Relaxed crystal structures

CsHgSe (Cm), relaxed in HSEsol:
{"group": "Cm", "cell": {"a": 12.092, "b": 5.17, "c": 8.412, "beta": 108.01}, "sites": [["Cs", "2a", 0, 0, 0], ["Cs", "2a", 0.199, 0, 0.656], ["Hg", "2a", 0.418, 0, 0.3912], ["Hg", "2a", 0.7203, 0, 0.2975], ["Se", "2a", 0.3178, 0, 0.0938], ["Se", "2a", 0.5055, 0, 0.6908]]}

CsAgSe (P4/nmm), relaxed in HSEsol:
{"group": "P4/nmm", "origin": 2, "cell": {"a": 4.645, "c": 8.187}, "sites": [["Ag", "2a", 0.75, 0.25, 0], ["Se", "2c", 0.25, 0.25, 0.1839], ["Cs", "2c", 0.25, 0.25, 0.6605]]}

KAgSe (P4/nmm), relaxed in HSEsol:
{"group": "P4/nmm", "origin": 2, "cell": {"a": 4.46, "c": 7.612}, "sites": [["Ag", "2a", 0.75, 0.25, 0], ["Se", "2c", 0.25, 0.25, 0.2146], ["K", "2c", 0.25, 0.25, 0.6614]]}

KCuSe (P63/mmc), relaxed in HSEsol:
{"group": "P6_3/mmc", "cell": {"a": 4.14, "c": 9.535}, "sites": [["K", "2a", 0, 0, 0], ["Cu", "2c", "1/3", "2/3", 0.25], ["Se", "2d", "1/3", "2/3", 0.75]]}

TlCuSe (P4/nmm), relaxed in HSEsol:
{"group": "P4/nmm", "origin": 2, "cell": {"a": 4.043, "c": 8.26}, "sites": [["Cu", "2a", 0.75, 0.25, 0], ["Se", "2c", 0.25, 0.25, 0.1792], ["Tl", "2c", 0.25, 0.25, 0.6644]]}

TlAgSe (Pnma), relaxed in HSEsol:
{"group": "Pnma", "cell": {"a": 8.278, "b": 4.591, "c": 7.483}, "sites": [["Tl", "4c", 0.0002, 0.25, 0.6793], ["Ag", "4c", 0.1703, 0.25, 0.0855], ["Se", "4c", 0.8179, 0.25, 0.1019]]}

NaCuSe (P4/nmm), relaxed in HSEsol:
{"group": "P4/nmm", "origin": 2, "cell": {"a": 4.042, "c": 6.763}, "sites": [["Cu", "2a", 0.75, 0.25, 0], ["Se", "2c", 0.25, 0.25, 0.2219], ["Na", "2c", 0.25, 0.25, 0.6618]]}

KAgSe (P63/mmc), relaxed in HSEsol:
{"group": "P6_3/mmc", "cell": {"a": 4.485, "c": 9.177}, "sites": [["K", "2a", 0, 0, 0], ["Ag", "2c", "1/3", "2/3", 0.25], ["Se", "2d", "1/3", "2/3", 0.75]]}

RhSbSe (P213), relaxed in HSEsol:
{"group": "P2_13", "cell": {"a": 6.129}, "sites": [["Rh", "4a", 0.9942, 0.9942, 0.9942], ["Sb", "4a", 0.6233, 0.6233, 0.6233], ["Se", "4a", 0.3788, 0.3788, 0.3788]]}

NaAgSe (P4/nmm), relaxed in HSEsol:
{"group": "P4/nmm", "origin": 2, "cell": {"a": 4.21, "c": 7.179}, "sites": [["Ag", "2a", 0.75, 0.25, 0], ["Se", "2c", 0.25, 0.25, 0.2473], ["Na", "2c", 0.25, 0.25, 0.658]]}
